Relaxed structures from a DFT study of Se on Si's site at the extrinsic stacking fault on (111) in SiC (F-43m)

They can include metastable forms and reference structures, such as a clean host or a free molecule. Learned potentials proposed many of the starting structures, and made any amorphous part.

A guest at one site (C120SeSi119), relaxed in r2SCAN:
240
Lattice="9.2414 -5.3355 0 0 10.671 0 0 0 25.1666" pbc="T T T"
Si 7.673 2.648 0.003
Si 6.129 5.322 0.003
Se 8.86 5.115 0.151
C 4.626 -2.664 1.883
C 7.709 -2.666 1.88
C 3.092 0.003 1.882
C 6.165 0 1.883
C 1.549 2.677 1.882
C 4.626 2.671 1.881
C 7.707 2.658 1.891
C 0.005 5.338 1.883
C 3.083 5.339 1.883
C 6.155 5.346 1.891
C 1.546 8.009 1.881
C 0.033 0.019 2.048
Si 6.161 -3.553 2.515
Si 1.592 -0.895 2.539
Si 4.629 -0.888 2.509
Si 7.706 -0.88 2.513
Si 0.021 1.826 2.539
Si 3.084 1.78 2.51
Si 6.162 1.775 2.516
Si 4.618 4.449 2.516
Si 7.675 4.431 2.526
Si 1.546 4.453 2.509
Si 0.004 7.112 2.515
Si 3.091 7.114 2.513
C 6.165 -3.554 4.401
C 1.547 -0.894 4.416
C 4.624 -0.889 4.4
C 7.704 -0.886 4.4
C 0 1.787 4.416
C 3.082 1.779 4.399
C 6.161 1.779 4.403
C 1.542 4.449 4.4
C 4.621 4.445 4.403
C 7.694 4.442 4.415
C 0.005 7.116 4.401
C 3.085 7.115 4.4
Si 7.7 -4.446 5.033
Si 3.089 -1.782 5.037
Si 6.165 -1.776 5.029
Si 1.544 0.891 5.031
Si 4.622 0.89 5.029
Si 7.703 0.893 5.027
Si 0.001 3.566 5.037
Si 3.082 3.558 5.029
Si 6.157 3.555 5.037
Si 1.544 6.227 5.029
Si 4.625 6.225 5.027
Si 0 8.891 5.033
C 7.703 -4.445 6.919
C 3.086 -1.779 6.92
C 6.164 -1.777 6.916
C 1.543 0.891 6.917
C 4.622 0.89 6.916
C 7.704 0.891 6.915
C 0.003 3.561 6.92
C 3.082 3.558 6.916
C 6.16 3.556 6.922
C 1.543 6.227 6.916
C 4.624 6.226 6.915
C 0.002 8.893 6.919
Si 4.625 -2.667 7.544
Si 7.704 -2.666 7.544
Si 0.002 0.001 7.544
Si 3.083 0.001 7.544
Si 6.163 0.002 7.542
Si 1.542 2.67 7.544
Si 4.621 2.668 7.545
Si 7.703 2.669 7.544
Si 0.003 5.339 7.544
Si 3.083 5.337 7.542
Si 6.163 5.336 7.544
Si 1.543 8.004 7.544
C 4.624 -2.667 9.43
C 7.703 -2.666 9.43
C 0.002 0.001 9.43
C 3.083 0.001 9.43
C 6.163 0.001 9.429
C 1.542 2.669 9.43
C 4.622 2.668 9.43
C 7.703 2.669 9.43
C 0.002 5.338 9.43
C 3.083 5.337 9.429
C 6.163 5.337 9.43
C 1.543 8.004 9.43
Si 6.163 -3.556 10.061
Si 1.542 -0.888 10.061
Si 4.623 -0.888 10.061
Si 7.703 -0.888 10.061
Si 0.002 1.78 10.061
Si 3.082 1.779 10.062
Si 6.163 1.78 10.061
Si 1.542 4.448 10.061
Si 4.623 4.447 10.061
Si 7.703 4.447 10.061
Si 0.002 7.116 10.061
Si 3.083 7.115 10.061
C 6.163 -3.556 11.953
C 1.542 -0.888 11.953
C 4.623 -0.888 11.952
C 7.703 -0.888 11.953
C 0.002 1.78 11.953
C 3.082 1.78 11.953
C 6.163 1.78 11.953
C 1.542 4.448 11.952
C 4.622 4.447 11.953
C 7.703 4.447 11.953
C 0.002 7.115 11.953
C 3.083 7.115 11.952
Si 4.623 -2.667 12.577
Si 7.703 -2.666 12.577
Si 0.002 0.001 12.577
Si 3.082 0.001 12.577
Si 6.163 0.001 12.577
Si 1.542 2.669 12.577
Si 4.622 2.669 12.577
Si 7.703 2.669 12.577
Si 0.002 5.337 12.577
Si 3.082 5.337 12.577
Si 6.163 5.337 12.577
Si 1.542 8.004 12.577
C 4.622 -2.667 14.463
C 7.703 -2.667 14.462
C 0.002 0.001 14.462
C 3.082 0.001 14.462
C 6.163 0.001 14.462
C 1.542 2.669 14.462
C 4.622 2.669 14.462
C 7.703 2.669 14.462
C 0.002 5.337 14.463
C 3.082 5.337 14.462
C 6.162 5.337 14.462
C 1.542 8.004 14.462
Si 7.703 -4.445 15.094
Si 3.082 -1.777 15.094
Si 6.162 -1.777 15.094
Si 1.542 0.891 15.094
Si 4.623 0.891 15.094
Si 7.703 0.89 15.094
Si 0.002 3.558 15.094
Si 3.082 3.558 15.094
Si 6.163 3.558 15.094
Si 1.542 6.226 15.094
Si 4.622 6.226 15.094
Si 0.002 8.894 15.094
C 7.702 -4.445 16.986
C 3.081 -1.777 16.985
C 6.162 -1.777 16.986
C 1.542 0.891 16.985
C 4.623 0.891 16.986
C 7.703 0.89 16.986
C 0.001 3.557 16.985
C 3.083 3.559 16.986
C 6.163 3.558 16.985
C 1.541 6.226 16.986
C 4.622 6.226 16.986
C 0.001 8.894 16.986
Si 4.62 -2.666 17.61
Si 7.702 -2.667 17.611
Si 0.002 0.001 17.609
Si 3.083 0.002 17.61
Si 6.162 0.001 17.612
Si 1.543 2.669 17.61
Si 4.623 2.669 17.611
Si 7.702 2.669 17.61
Si 0.002 5.335 17.61
Si 3.082 5.337 17.612
Si 6.162 5.336 17.61
Si 1.541 8.004 17.611
C 4.618 -2.664 19.495
C 7.702 -2.668 19.497
C 0.002 0.002 19.496
C 3.084 0.003 19.495
C 6.162 0.001 19.499
C 1.544 2.67 19.495
C 4.624 2.67 19.496
C 7.702 2.669 19.497
C 0.001 5.332 19.495
C 3.081 5.337 19.499
C 6.162 5.337 19.497
C 1.54 8.005 19.497
Si 6.156 -3.554 20.117
Si 1.545 -0.884 20.121
Si 4.621 -0.887 20.126
Si 7.702 -0.89 20.126
Si 0.006 1.781 20.121
Si 3.084 1.781 20.125
Si 6.162 1.779 20.126
Si 1.542 4.446 20.126
Si 4.621 4.448 20.126
Si 7.703 4.448 20.119
Si -0.001 7.109 20.117
Si 3.08 7.115 20.126
C 1.546 -0.885 22.007
C 4.62 -0.887 22.015
C 7.701 -0.892 22.014
C 0.007 1.782 22.007
C 3.084 1.781 22.006
C 6.162 1.778 22.013
C 9.238 1.767 22.003
C 1.542 4.445 22.015
C 4.621 4.448 22.013
C 7.706 4.449 22.015
C 3.078 7.116 22.014
C 6.149 7.118 22.003
Si 7.701 -4.426 22.59
Si 3.08 -1.777 22.643
Si 6.159 -1.776 22.641
Si 4.619 0.893 22.644
Si 7.697 0.885 22.642
Si 0.001 3.556 22.643
Si 3.083 3.554 22.644
Si 6.157 3.555 22.638
Si 1.541 6.222 22.641
Si 4.615 6.224 22.642
Si 0.017 8.883 22.59
Si 1.543 0.891 22.654
C 7.588 -4.348 24.461
C 3.088 -1.775 24.531
C 6.151 -1.772 24.531
C 1.59 0.918 24.512
C 4.626 0.889 24.533
C 7.695 0.874 24.533
C 0.007 3.562 24.531
C 3.082 3.562 24.533
C 6.154 3.553 24.521
C 1.541 6.213 24.531
C 4.604 6.227 24.533
C 0.029 8.746 24.461
Si 4.622 -2.666 25.162
Si 7.703 -2.613 25.158
Si 3.072 0.007 25.156
Si 6.153 0.001 25.161
Si 1.542 2.657 25.156
Si 4.614 2.664 25.154
Si 0.002 5.336 25.162
Si 3.077 5.329 25.161
Si 1.588 7.978 25.159

A guest at one site (C120SeSi119), relaxed in r2SCAN:
240
Lattice="9.2414 -5.3355 0 0 10.671 0 0 0 25.1666" pbc="T T T"
Si 7.699 -2.625 0.01
Si 3.124 -0.024 0.012
Si 9.239 0.005 -0.001
Si 7.655 2.64 0.009
Si 1.542 2.716 0.012
Si 4.611 2.661 -0.002
Si 6.115 5.308 0.009
Si 1.577 7.978 0.01
Si 4.625 7.997 -0.001
C 4.625 -2.669 1.88
C 7.702 -2.666 1.881
C 0.006 0.002 1.928
C 3.088 0 1.883
C 6.164 -0.001 1.879
C 1.545 2.672 1.883
C 4.621 2.667 1.88
C 7.701 2.665 1.881
C 0.002 5.338 1.88
C 3.082 5.336 1.879
C 6.16 5.335 1.881
C 1.543 8.001 1.881
Si 6.161 -3.555 2.514
Si 1.586 -0.912 2.527
Si 4.633 -0.893 2.516
Si 7.704 -0.88 2.515
Si 0.005 1.828 2.527
Si 3.088 1.781 2.515
Si 6.156 1.774 2.514
Si 4.616 4.443 2.514
Si 7.665 4.424 2.524
Si 1.544 4.457 2.516
Si 0.003 7.111 2.514
Si 3.091 7.11 2.515
C 6.168 -3.555 4.395
C 1.545 -0.885 4.397
C 4.628 -0.887 4.397
C 7.708 -0.887 4.396
C 0.007 1.779 4.397
C 3.087 1.781 4.396
C 6.167 1.781 4.396
C 1.547 4.45 4.397
C 4.627 4.449 4.396
C 7.712 4.451 4.394
C 0.006 7.117 4.395
C 3.087 7.116 4.396
Si 7.705 -4.441 5.025
Si 3.092 -1.778 5.027
Si 6.168 -1.776 5.025
Si 1.551 0.894 5.026
Si 4.628 0.891 5.025
Si 7.708 0.892 5.025
Si 0.007 3.565 5.027
Si 3.087 3.56 5.025
Si 6.164 3.557 5.025
Si 1.547 6.228 5.025
Si 4.627 6.227 5.025
Si 0.007 8.891 5.025
C 7.709 -4.443 6.909
C 3.088 -1.775 6.911
C 6.169 -1.776 6.911
C 1.548 0.892 6.91
C 4.628 0.892 6.911
C 7.709 0.892 6.91
C 0.008 3.56 6.911
C 3.088 3.56 6.911
C 6.17 3.561 6.909
C 1.548 6.228 6.911
C 4.628 6.228 6.91
C 0.008 8.896 6.909
Si 4.628 -2.665 7.537
Si 7.708 -2.665 7.537
Si 0.008 0.003 7.536
Si 3.088 0.003 7.537
Si 6.169 0.003 7.537
Si 1.548 2.671 7.537
Si 4.628 2.671 7.536
Si 7.709 2.67 7.536
Si 0.007 5.339 7.537
Si 3.088 5.339 7.537
Si 6.168 5.339 7.536
Si 1.548 8.006 7.537
C 4.627 -2.665 9.424
C 7.708 -2.666 9.424
C 0.007 0.002 9.423
C 3.087 0.003 9.424
C 6.168 0.002 9.424
C 1.547 2.67 9.424
C 4.628 2.67 9.423
C 7.708 2.67 9.423
C 0.007 5.338 9.424
C 3.087 5.338 9.424
C 6.168 5.338 9.423
C 1.547 8.006 9.424
Si 6.167 -3.555 10.054
Si 1.546 -0.887 10.054
Si 4.627 -0.887 10.054
Si 7.707 -0.887 10.054
Si 0.006 1.781 10.054
Si 3.087 1.781 10.054
Si 6.167 1.781 10.054
Si 1.546 4.449 10.054
Si 4.627 4.449 10.054
Si 7.707 4.449 10.054
Si 0.006 7.116 10.054
Si 3.087 7.116 10.054
C 6.165 -3.556 11.948
C 1.544 -0.888 11.948
C 4.625 -0.888 11.948
C 7.705 -0.888 11.948
C 0.004 1.779 11.948
C 3.085 1.78 11.948
C 6.165 1.78 11.948
C 1.544 4.447 11.948
C 4.625 4.447 11.948
C 7.705 4.447 11.948
C 0.004 7.115 11.948
C 3.084 7.115 11.948
Si 4.624 -2.667 12.572
Si 7.705 -2.667 12.572
Si 0.004 0.001 12.572
Si 3.084 0.001 12.572
Si 6.164 0.001 12.572
Si 1.544 2.669 12.572
Si 4.624 2.669 12.572
Si 7.705 2.669 12.572
Si 0.004 5.336 12.572
Si 3.084 5.336 12.572
Si 6.164 5.336 12.572
Si 1.544 8.004 12.572
C 4.622 -2.668 14.46
C 7.702 -2.668 14.46
C 0.001 -0.001 14.46
C 3.081 -0.001 14.46
C 6.162 -0.001 14.46
C 1.541 2.667 14.46
C 4.622 2.667 14.46
C 7.702 2.667 14.46
C 0.001 5.335 14.46
C 3.081 5.335 14.46
C 6.162 5.335 14.46
C 1.541 8.002 14.46
Si 7.701 -4.447 15.09
Si 3.081 -1.78 15.091
Si 6.161 -1.78 15.091
Si 1.541 0.888 15.091
Si 4.621 0.888 15.091
Si 7.701 0.888 15.091
Si 0 3.556 15.091
Si 3.081 3.556 15.091
Si 6.161 3.556 15.091
Si 1.541 6.224 15.091
Si 4.621 6.224 15.091
Si 0 8.891 15.09
C 6.158 -1.781 16.985
C 9.239 -1.781 16.985
C 1.538 0.887 16.985
C 4.619 0.887 16.985
C 7.699 0.886 16.985
C 3.078 3.555 16.985
C 6.158 3.554 16.985
C 9.239 3.554 16.984
C 1.538 6.222 16.985
C 4.618 6.222 16.985
C 7.698 6.222 16.984
C 3.078 8.89 16.985
Si 7.698 -2.67 17.608
Si 3.078 -0.003 17.608
Si 6.158 -0.003 17.61
Si 9.239 -0.003 17.609
Si 1.538 2.665 17.608
Si 4.618 2.665 17.609
Si 7.698 2.664 17.608
Si 3.078 5.333 17.61
Si 6.157 5.333 17.608
Si 9.239 5.333 17.606
Si 1.538 8 17.608
Si 4.618 8 17.609
C 7.696 -2.671 19.498
C 3.077 -0.004 19.498
C 6.156 -0.004 19.498
C 9.237 -0.004 19.498
C 1.536 2.664 19.498
C 4.616 2.664 19.499
C 7.696 2.663 19.497
C 3.076 5.332 19.498
C 6.155 5.332 19.497
C 9.237 5.331 19.497
C 1.536 7.999 19.498
C 4.616 8 19.498
Si 9.237 -3.559 20.115
Si 4.617 -0.894 20.125
Si 7.696 -0.892 20.124
Si 3.077 1.775 20.121
Si 6.156 1.773 20.124
Si 9.237 1.773 20.119
Si 1.536 4.444 20.125
Si 4.615 4.442 20.124
Si 7.694 4.441 20.113
Si 3.076 7.11 20.124
Si 6.155 7.111 20.119
Si 1.537 9.777 20.115
C 9.236 -3.56 22.014
C 4.616 -0.894 22.014
C 7.697 -0.893 22.014
C 3.078 1.776 22.018
C 6.155 1.774 22.013
C 9.236 1.771 22.015
C 1.535 4.443 22.014
C 4.615 4.442 22.013
C 7.693 4.44 22.01
C 3.076 7.11 22.014
C 6.153 7.111 22.015
C 1.536 9.777 22.014
Si 6.158 -1.779 22.639
Si 9.237 -1.775 22.639
Si 1.54 0.888 22.596
Si 4.62 0.882 22.64
Si 7.693 0.884 22.639
Si 6.149 3.549 22.638
Si 9.234 3.55 22.592
Si 3.075 3.558 22.64
Si 1.539 6.221 22.639
Si 4.613 6.218 22.639
Si 7.693 6.22 22.592
Si 3.082 8.886 22.639
C 6.158 -1.785 24.527
C 9.239 -1.778 24.53
C 1.592 0.918 24.519
C 4.621 0.886 24.528
C 7.699 0.884 24.527
C 9.23 3.501 24.512
C 3.079 3.557 24.528
C 6.152 3.55 24.528
C 1.534 6.224 24.527
C 4.617 6.223 24.527
C 7.648 6.241 24.512
C 3.081 8.889 24.53
Si 6.161 -0.004 25.163
Si 3.078 5.336 25.163
Se 0 10.67 25.156
